Relaxed structures from a DFT study of Sb on Si's site at the 90° Shockley partial in Si (Fd-3m)

They can include metastable forms and reference structures, such as a clean host or a free molecule. Learned potentials proposed many of the starting structures, and made any amorphous part.

The defect in the dipole's cell (SbSi575, charge -1), relaxed in r2SCAN:
576
Lattice="18.8602 -18.9094 0.0129 21.0645 18.9094 -0.0214 0 0 15.3992" pbc="T T T"
Si 19.64 -16.15 0.02
Si 21.828 -15.348 0.02
Si 15.069 -12.996 0.018
Si 21.735 -12.991 0.015
Si 17.289 -12.202 0.018
Si 23.92 -12.162 0.013
Si 10.55 -9.854 0.019
Si 17.254 -9.839 0.014
Si 23.891 -9.82 0.009
Si 19.478 -9.055 0.012
Si 19.505 -6.697 0.012
Si 26.113 -6.7 0.002
Si 8.263 -5.874 0.012
Si 15.063 -5.898 0.006
Si 21.73 -5.906 0.009
Si 28.327 -5.935 0.024
Si 28.365 -3.59 0.033
Si 15.164 -3.535 0.006
Si 21.831 -3.55 0.009
Si 3.679 -2.754 0.021
Si 17.431 -2.761 0.006
Si 24.062 -2.756 0.001
Si 17.741 -0.415 0.013
Si 1.08 0.396 0.032
Si 19.972 0.394 -0.005
Si 20.262 2.74 0.01
Si 34.033 2.702 0.034
Si 7.343 2.793 0.002
Si 13.754 2.889 0.017
Si 22.502 3.546 0.015
Si 36.236 3.55 0.013
Si 15.965 3.597 0.008
Si 29.37 5.841 0.026
Si 16.024 5.933 0.01
Si 22.627 5.903 0.004
Si 18.235 6.704 0.004
Si 24.868 6.686 0.008
Si 31.61 6.656 0.006
Si 11.642 9.059 -0.009
Si 18.252 9.051 0.006
Si 24.899 9.053 0.004
Si 13.849 9.82 0.026
Si 20.46 9.847 0
Si 27.127 9.851 0.023
Si 20.422 12.203 -0.002
Si 27.105 12.222 0.006
Si 16.018 12.931 -0.008
Si 22.631 12.996 -0.003
Si 22.535 15.355 -0.006
Si 18.1 16.129 -0.008
Si 3.347 -0.395 0.082
Si 7.633 0.43 0.073
Si 29.317 3.442 0.089
Si 13.822 12.153 0.059
Si 30.583 -2.874 0.167
Si 13.357 0.607 0.263
Si 31.126 -0.637 0.689
Si 11.143 0.616 1.255
Si 33.335 -0.616 1.671
Si 11.722 -3.424 1.807
Si 10.585 2.867 1.76
Si 16.329 -16.148 1.949
Si 18.527 -15.345 1.948
Si 18.419 -12.989 1.94
Si 25.023 -12.959 1.924
Si 13.894 -12.251 1.94
Si 20.626 -12.198 1.938
Si 13.889 -9.86 1.931
Si 20.589 -9.843 1.934
Si 27.182 -9.82 1.908
Si 16.126 -9.063 1.94
Si 29.401 -9.099 1.927
Si 9.43 -9.033 1.945
Si 22.797 -9.043 1.935
Si 29.391 -6.779 1.935
Si 16.159 -6.689 1.942
Si 22.819 -6.694 1.933
Si 9.436 -6.632 1.931
Si 18.402 -5.91 1.938
Si 25.034 -5.91 1.927
Si 11.685 -5.822 1.87
Si 25.117 -3.558 1.928
Si 18.507 -3.549 1.94
Si 33.741 -2.907 1.933
Si 20.752 -2.754 1.93
Si 14.055 -2.704 1.91
Si 21.041 -0.405 1.912
Si 27.591 -0.429 1.886
Si 23.303 0.392 1.864
Si 37.707 0.4 1.919
Si 16.977 2.749 1.939
Si 23.623 2.737 1.919
Si 4.077 2.762 1.935
Si 32.729 3.391 1.937
Si 19.2 3.542 1.937
Si 25.911 3.497 1.916
Si 6.229 3.609 1.906
Si 12.72 3.726 1.922
Si 32.721 5.805 1.925
Si 19.308 5.896 1.93
Si 25.993 5.871 1.92
Si 12.741 6.033 1.931
Si 14.958 6.732 1.935
Si 21.531 6.697 1.929
Si 8.342 6.767 1.863
Si 28.269 9.037 1.938
Si 14.956 9.06 1.946
Si 21.561 9.057 1.928
Si 17.156 9.841 1.931
Si 23.784 9.849 1.927
Si 17.117 12.184 1.93
Si 23.757 12.214 1.925
Si 19.308 12.985 1.924
Si 25.979 13.018 1.93
Si 19.208 15.336 1.918
Si 21.394 16.142 1.918
Si 21.08 18.501 1.929
Si 31.587 -6.022 2.024
Si 4.834 -3.527 1.951
Si 27.335 -2.787 1.958
Si 7.059 -2.701 1.958
Si 14.538 -0.379 2.009
Si 4.479 0.416 2.002
Si 16.754 0.396 1.962
Si 28.248 6.64 1.962
Si 31.567 -3.699 2.098
Si 6.794 -0.336 2.108
Si 30.381 2.644 2.055
Si 29.788 0.338 2.326
Si 11.242 -0.342 3.463
Si 34.247 0.333 3.684
Si 9.474 3.683 3.695
Si 26.083 -9.07 3.84
Si 12.773 -9.028 3.847
Si 12.791 -6.631 3.825
Si 24.052 -2.76 3.848
Si 10.662 -2.647 3.754
Si 24.278 -0.408 3.823
Si 36.561 -0.42 3.788
Si 1.101 0.405 3.849
Si 26.492 0.373 3.776
Si 33.983 2.701 3.831
Si 13.694 2.778 3.828
Si 22.529 3.54 3.845
Si 36.207 3.531 3.838
Si 22.638 5.902 3.848
Si 9.452 6.007 3.764
Si 24.881 6.688 3.843
Si 24.916 9.063 3.846
Si 20.414 12.193 3.849
Si 27.149 12.258 3.847
Si 22.62 12.986 3.847
Si 22.518 15.343 3.842
Si 18.102 16.142 3.841
Si 19.65 -16.146 3.871
Si 21.835 -15.341 3.872
Si 15.06 -13.012 3.859
Si 21.732 -12.992 3.863
Si 17.283 -12.215 3.862
Si 23.924 -12.194 3.858
Si 10.547 -9.865 3.863
Si 17.254 -9.851 3.86
Si 23.883 -9.851 3.856
Si 19.478 -9.063 3.859
Si 19.507 -6.705 3.857
Si 26.08 -6.742 3.851
Si 28.296 -6.041 3.855
Si 15.048 -5.872 3.864
Si 21.729 -5.907 3.856
Si 8.323 -5.798 3.865
Si 28.313 -3.733 3.863
Si 21.829 -3.554 3.852
Si 34.812 -3.618 3.884
Si 15.124 -3.498 3.87
Si 8.314 -3.384 3.855
Si 3.653 -2.761 3.865
Si 17.412 -2.748 3.866
Si 3.334 -0.402 3.872
Si 17.728 -0.402 3.922
Si 13.439 0.421 3.9
Si 19.993 0.392 3.872
Si 20.283 2.741 3.854
Si 26.981 2.697 3.875
Si 7.299 2.894 3.857
Si 15.911 3.548 3.858
Si 29.359 5.829 3.914
Si 16.002 5.9 3.859
Si 31.605 6.643 3.855
Si 18.218 6.683 3.853
Si 11.646 6.769 3.852
Si 18.242 9.033 3.852
Si 11.637 9.089 3.859
Si 13.857 9.807 3.879
Si 20.449 9.837 3.852
Si 27.152 9.866 3.855
Si 13.838 12.129 3.912
Si 16.016 12.949 3.865
Si 30.45 -2.876 4.027
Si 29.311 3.431 3.985
Si 7.708 0.605 4.125
Si 29.89 -0.624 4.531
Si 9.913 0.608 5.124
Si 27.676 -0.614 5.52
Si 10.451 2.852 5.628
Si 11.713 -3.433 5.739
Si 33.405 -0.436 5.716
Si 37.693 0.393 5.707
Si 8.357 6.747 5.715
Si 21.1 18.509 5.745
Si 16.301 -16.157 5.785
Si 18.508 -15.357 5.792
Si 18.409 -12.998 5.79
Si 25.022 -12.944 5.797
Si 13.934 -12.207 5.783
Si 20.618 -12.208 5.789
Si 20.579 -9.853 5.787
Si 13.908 -9.832 5.771
Si 27.189 -9.829 5.76
Si 16.141 -9.051 5.782
Si 22.787 -9.06 5.78
Si 29.396 -9.068 5.795
Si 9.429 -9.039 5.788
Si 16.171 -6.686 5.779
Si 22.802 -6.714 5.782
Si 29.387 -6.746 5.802
Si 9.436 -6.64 5.786
Si 31.595 -6.011 5.843
Si 18.411 -5.911 5.781
Si 25.013 -5.942 5.776
Si 11.68 -5.829 5.763
Si 18.519 -3.555 5.78
Si 25.068 -3.607 5.778
Si 4.819 -3.544 5.78
Si 27.278 -2.897 5.768
Si 20.763 -2.756 5.779
Si 33.694 -2.8 5.786
Si 7.029 -2.704 5.771
Si 14.017 -2.698 5.819
Si 21.058 -0.41 5.79
Si 4.32 0.41 5.824
Si 16.594 0.402 5.845
Si 23.288 0.403 5.77
Si 16.965 2.743 5.783
Si 23.602 2.748 5.779
Si 4.081 2.774 5.785
Si 19.197 3.535 5.773
Si 25.868 3.534 5.775
Si 32.851 3.508 5.785
Si 6.239 3.631 5.802
Si 12.667 3.579 5.755
Si 12.709 5.925 5.763
Si 19.306 5.894 5.776
Si 25.978 5.896 5.779
Si 32.78 5.882 5.773
Si 14.923 6.689 5.786
Si 21.532 6.689 5.772
Si 28.227 6.675 5.805
Si 14.939 9.028 5.802
Si 21.561 9.049 5.773
Si 28.262 9.059 5.786
Si 17.147 9.811 5.778
Si 23.784 9.838 5.771
Si 17.119 12.152 5.775
Si 23.753 12.203 5.768
Si 19.304 12.985 5.773
Si 25.971 13.003 5.767
Si 19.212 15.342 5.768
Si 21.4 16.146 5.768
Si 31.569 -3.689 5.895
Si 6.529 -0.37 5.885
Si 14.274 -0.338 5.946
Si 30.627 2.675 5.877
Si 31.217 0.364 6.171
Si 9.819 -0.369 7.311
Si 26.751 0.328 7.533
Si 10.414 -2.676 7.596
Si 24.433 -0.417 7.638
Si 34.51 0.366 7.603
Si 9.47 3.675 7.588
Si 9.444 5.998 7.642
Si 19.64 -16.15 7.719
Si 21.828 -15.348 7.72
Si 15.069 -12.995 7.713
Si 21.735 -12.991 7.714
Si 17.289 -12.202 7.717
Si 23.92 -12.162 7.713
Si 10.549 -9.855 7.715
Si 17.254 -9.839 7.713
Si 23.891 -9.821 7.708
Si 19.478 -9.055 7.711
Si 12.781 -9.047 7.697
Si 26.099 -9.04 7.685
Si 12.811 -6.665 7.675
Si 19.505 -6.697 7.711
Si 26.113 -6.7 7.7
Si 8.263 -5.873 7.709
Si 15.063 -5.898 7.705
Si 21.73 -5.906 7.708
Si 28.327 -5.936 7.722
Si 28.365 -3.59 7.729
Si 34.801 -3.638 7.686
Si 8.19 -3.501 7.698
Si 15.164 -3.535 7.705
Si 21.831 -3.549 7.708
Si 3.679 -2.754 7.72
Si 17.431 -2.761 7.704
Si 24.062 -2.756 7.7
Si 17.741 -0.415 7.712
Si 36.72 -0.415 7.665
Si 1.08 0.397 7.731
Si 19.971 0.394 7.691
Si 20.261 2.741 7.702
Si 27.015 2.687 7.658
Si 34.026 2.704 7.702
Si 7.344 2.793 7.702
Si 13.754 2.889 7.717
Si 29.314 3.444 7.713
Si 22.501 3.547 7.694
Si 15.965 3.597 7.707
Si 36.231 3.55 7.702
Si 29.368 5.841 7.715
Si 16.025 5.933 7.71
Si 22.626 5.904 7.702
Si 11.65 6.737 7.683
Si 18.236 6.704 7.703
Si 24.866 6.688 7.701
Si 31.609 6.655 7.694
Si 11.642 9.06 7.691
Si 18.253 9.051 7.706
Si 24.898 9.054 7.702
Si 13.849 9.82 7.726
Si 20.46 9.847 7.699
Si 27.127 9.852 7.703
Si 20.422 12.203 7.697
Si 27.105 12.223 7.697
Si 16.017 12.936 7.69
Si 22.631 12.996 7.695
Si 22.535 15.355 7.694
Si 18.098 16.13 7.691
Si 3.347 -0.395 7.782
Si 7.633 0.43 7.772
Si 13.822 12.154 7.759
Si 30.584 -2.873 7.854
Si 13.357 0.607 7.963
Si 31.128 -0.633 8.351
Si 11.143 0.616 8.955
Si 33.33 -0.612 9.361
Si 11.723 -3.422 9.506
Si 10.586 2.867 9.46
Si 16.322 -16.149 9.642
Si 18.523 -15.346 9.645
Si 18.418 -12.99 9.639
Si 25.023 -12.958 9.623
Si 13.898 -12.248 9.637
Si 20.625 -12.199 9.637
Si 13.89 -9.856 9.629
Si 20.588 -9.845 9.633
Si 27.182 -9.819 9.607
Si 16.127 -9.062 9.639
Si 29.401 -9.097 9.627
Si 9.433 -9.026 9.639
Si 22.796 -9.045 9.634
Si 29.391 -6.777 9.634
Si 16.159 -6.688 9.641
Si 22.818 -6.696 9.632
Si 9.438 -6.626 9.629
Si 18.401 -5.91 9.637
Si 25.033 -5.913 9.625
Si 11.687 -5.818 9.569
Si 18.506 -3.55 9.639
Si 25.114 -3.562 9.626
Si 4.835 -3.528 9.649
Si 33.739 -2.902 9.63
Si 20.749 -2.756 9.629
Si 14.056 -2.703 9.609
Si 21.035 -0.407 9.61
Si 27.586 -0.436 9.576
Si 23.295 0.388 9.557
Si 37.705 0.4 9.616
Si 30.451 2.575 9.602
Si 16.979 2.749 9.637
Si 23.594 2.736 9.609
Si 4.077 2.762 9.635
Si 32.762 3.396 9.62
Si 19.203 3.542 9.633
Si 25.866 3.507 9.574
Si 6.229 3.609 9.606
Si 12.722 3.726 9.622
Si 32.724 5.812 9.612
Si 19.308 5.896 9.629
Si 25.985 5.88 9.621
Si 12.741 6.033 9.631
Si 14.958 6.733 9.635
Si 21.53 6.698 9.627
Si 28.231 6.679 9.623
Si 8.343 6.767 9.562
Si 14.956 9.061 9.647
Si 21.561 9.057 9.627
Si 28.263 9.065 9.628
Si 17.156 9.842 9.63
Si 23.784 9.851 9.625
Si 17.116 12.185 9.627
Si 23.758 12.215 9.624
Si 19.308 12.986 9.623
Si 25.98 13.016 9.626
Si 19.208 15.336 9.615
Si 21.393 16.142 9.617
Si 21.078 18.501 9.627
Si 31.586 -6.016 9.723
Si 27.334 -2.794 9.656
Si 7.06 -2.702 9.657
Si 14.54 -0.378 9.708
Si 4.479 0.416 9.702
Si 16.755 0.396 9.661
Si 31.564 -3.691 9.793
Si 6.794 -0.336 9.808
Si 29.792 0.307 10.008
Si 11.243 -0.342 11.163
Si 34.245 0.325 11.38
Si 9.474 3.683 11.394
Si 26.083 -9.068 11.539
Si 12.786 -9.01 11.546
Si 12.797 -6.619 11.524
Si 24.037 -2.782 11.547
Si 10.663 -2.646 11.454
Si 24.241 -0.438 11.52
Si 36.562 -0.422 11.486
Si 26.455 0.307 11.472
Si 1.1 0.404 11.548
Si 33.988 2.691 11.53
Si 13.697 2.779 11.528
Si 22.52 3.543 11.545
Si 36.209 3.53 11.537
Si 22.634 5.904 11.548
Si 9.452 6.008 11.464
Si 24.874 6.695 11.543
Si 24.914 9.069 11.545
Si 20.414 12.193 11.549
Si 27.149 12.264 11.547
Si 22.621 12.987 11.547
Si 22.518 15.343 11.542
Si 18.103 16.141 11.54
Si 19.647 -16.146 11.57
Si 21.832 -15.341 11.571
Si 15.058 -13.013 11.558
Si 21.731 -12.991 11.563
Si 17.282 -12.217 11.562
Si 23.924 -12.193 11.558
Si 17.252 -9.853 11.559
Si 23.883 -9.851 11.556
Si 10.562 -9.833 11.562
Si 19.475 -9.067 11.558
Si 19.503 -6.71 11.557
Si 26.08 -6.74 11.551
Si 28.297 -6.039 11.555
Si 15.053 -5.866 11.564
Si 21.723 -5.916 11.555
Si 8.325 -5.796 11.564
Si 28.315 -3.73 11.565
Si 21.817 -3.566 11.551
Si 34.813 -3.62 11.579
Si 15.127 -3.494 11.57
Si 8.315 -3.383 11.555
Si 3.654 -2.763 11.565
Si 17.413 -2.746 11.566
Si 3.334 -0.403 11.571
Si 17.729 -0.402 11.622
Si 13.441 0.422 11.6
Si 19.992 0.392 11.572
Si 26.759 2.631 11.566
Si 20.279 2.741 11.555
Si 7.299 2.894 11.557
Si 15.915 3.548 11.558
Si 16.003 5.9 11.559
Si 29.371 6.043 11.602
Si 18.219 6.683 11.553
Si 31.65 6.683 11.551
Si 11.647 6.769 11.552
Si 18.243 9.034 11.551
Si 11.637 9.09 11.559
Si 13.857 9.811 11.579
Si 20.45 9.837 11.552
Si 27.148 9.874 11.555
Si 13.836 12.134 11.611
Si 16.016 12.948 11.562
Si 30.452 -2.869 11.728
Sb 29.288 3.436 11.712
Si 7.708 0.605 11.824
Si 29.887 -0.614 12.235
Si 9.914 0.608 12.823
Si 27.674 -0.61 13.229
Si 10.452 2.852 13.327
Si 11.714 -3.431 13.439
Si 33.426 -0.452 13.42
Si 37.691 0.391 13.407
Si 8.357 6.748 13.414
Si 21.099 18.509 13.444
Si 16.298 -16.158 13.489
Si 18.506 -15.357 13.493
Si 18.408 -12.999 13.49
Si 25.022 -12.944 13.496
Si 13.94 -12.203 13.485
Si 20.617 -12.209 13.489
Si 20.578 -9.854 13.486
Si 13.909 -9.828 13.472
Si 27.189 -9.828 13.46
Si 16.143 -9.051 13.482
Si 22.787 -9.06 13.48
Si 29.396 -9.067 13.494
Si 9.432 -9.032 13.492
Si 16.17 -6.685 13.479
Si 22.802 -6.714 13.482
Si 29.388 -6.744 13.503
Si 9.438 -6.635 13.487
Si 31.594 -6.005 13.544
Si 18.41 -5.912 13.481
Si 25.013 -5.943 13.476
Si 11.682 -5.825 13.463
Si 18.517 -3.556 13.48
Si 25.067 -3.607 13.479
Si 4.819 -3.545 13.481
Si 27.28 -2.897 13.47
Si 20.759 -2.758 13.479
Si 33.702 -2.812 13.488
Si 7.03 -2.704 13.471
Si 14.019 -2.696 13.519
Si 21.054 -0.413 13.492
Si 4.319 0.41 13.523
Si 16.596 0.403 13.545
Si 23.282 0.398 13.474
Si 16.968 2.743 13.485
Si 23.575 2.746 13.489
Si 4.08 2.774 13.483
Si 19.2 3.536 13.477
Si 25.828 3.541 13.512
Si 32.901 3.518 13.502
Si 6.238 3.631 13.501
Si 12.668 3.579 13.454
Si 12.709 5.925 13.462
Si 19.307 5.894 13.477
Si 25.974 5.903 13.475
Si 32.783 5.892 13.484
Si 14.923 6.689 13.485
Si 21.531 6.689 13.474
Si 28.215 6.709 13.536
Si 14.939 9.029 13.5
Si 21.561 9.049 13.474
Si 28.257 9.085 13.496
Si 17.148 9.81 13.477
Si 23.784 9.839 13.473
Si 17.12 12.152 13.474
Si 23.753 12.204 13.469
Si 19.304 12.984 13.472
Si 25.972 13.001 13.471
Si 19.212 15.342 13.467
Si 21.4 16.146 13.468
Si 31.569 -3.681 13.6
Si 6.529 -0.371 13.584
Si 14.276 -0.338 13.646
Si 30.735 2.623 13.761
Si 31.239 0.309 13.899
Si 9.819 -0.369 15.01
Si 26.75 0.33 15.241
Si 10.414 -2.676 15.296
Si 24.433 -0.418 15.34
Si 34.514 0.363 15.311
Si 9.47 3.675 15.287
Si 9.444 5.998 15.341
Si 12.782 -9.047 15.398
Si 26.099 -9.039 15.386
Si 12.811 -6.665 15.375
Si 34.805 -3.644 15.39
Si 8.19 -3.502 15.399
Si 36.723 -0.416 15.368
Si 27.017 2.687 15.368
Si 11.65 6.737 15.382
